Relaxed crystal structures

Ti2C (P-3m1), relaxed in r2SCAN:
{"group": "P-3m1", "cell": {"a": 3.059, "c": 4.915}, "sites": [["Ti", "2d", "1/3", "2/3", 0.2359], ["C", "1a", 0, 0, 0]]}

Hf2C (P-3m1), relaxed in r2SCAN:
{"group": "P-3m1", "cell": {"a": 3.28, "c": 5.302}, "sites": [["Hf", "2d", "1/3", "2/3", 0.2374], ["C", "1a", 0, 0, 0]]}

Ni2Si (P-3m1), relaxed in r2SCAN:
{"group": "P-3m1", "cell": {"a": 3.785, "c": 2.614}, "sites": [["Ni", "2d", "1/3", "2/3", 0.2643], ["Si", "1a", 0, 0, 0]]}
